Relaxed structures: Sc3NTe3

In Sc3NTe3, one N atom in 4 was replaced by C, Si or S. All runs used one cell of 28 atoms, in which the atoms and the lattice relaxed.

C substituting for N in Sc3NTe3 (P-62m), 1 in 4, relaxed in PBEsol (VASP):
{"group": "P-62m", "cell": {"a": 7.076, "c": 15.204}, "sites": [["C", "1a", 0, 0, 0], ["N", "1b", 0, 0, 0.5], ["N", "2e", 0, 0, 0.2514], ["Sc", "3f", 0, 0.2863, 0], ["Sc", "3g", 0, 0.2741, 0.5], ["Sc", "6i", 0, 0.2739, 0.2504], ["Te", "6i", 0, 0.6221, 0.375], ["Te", "6i", 0, 0.6274, 0.1245]]}

Si substituting for N in Sc3NTe3 (P-62m), 1 in 4, relaxed in PBEsol (VASP):
28
Lattice="7.0987 -0.0641 0 -3.6048 6.2339 0 0 0 15.2744" pbc="T T T"
Te -2.035 4.3 0.244
Sc 2.134 0.607 1.924
Sc -1.076 1.908 1.924
Sc 0.731 4.56 1.924
Si 3.311 5.331 1.924
Te -2.035 4.3 3.604
Te 4.387 0.458 3.891
Te 1.122 2.474 3.916
N -3.539 6.126 5.764
Sc -0.862 1.577 5.946
Sc 2.581 4.405 5.86
Sc -1.586 6.168 5.868
Te -2.171 3.764 7.593
Te 1.443 2.22 7.699
Te 0.881 6.034 7.677
Sc -0.885 1.549 9.561
Sc 2.614 4.355 9.561
N -3.518 6.106 9.561
Sc -1.575 6.088 9.561
Te 1.443 2.22 11.423
Te 0.881 6.034 11.445
Te -2.171 3.764 11.529
Sc -0.862 1.577 13.176
Sc 2.581 4.405 13.262
Sc -1.586 6.168 13.254
N -3.539 6.126 13.358
Te 4.387 0.458 15.231
Te 1.122 2.474 15.206

S substituting for N in Sc3NTe3 (P-62m), 1 in 4, relaxed in PBEsol (VASP):
{"group": "P-62m", "cell": {"a": 7.144, "c": 15.205}, "sites": [["N", "1b", 0, 0, 0.5], ["N", "2e", 0, 0, 0.2513], ["S", "1a", 0, 0, 0], ["Sc", "3f", 0, 0.3317, 0], ["Sc", "3g", 0, 0.2715, 0.5], ["Sc", "6i", 0, 0.2717, 0.2527], ["Te", "6i", 0, 0.6217, 0.3753], ["Te", "6i", 0, 0.6249, 0.1262]]}
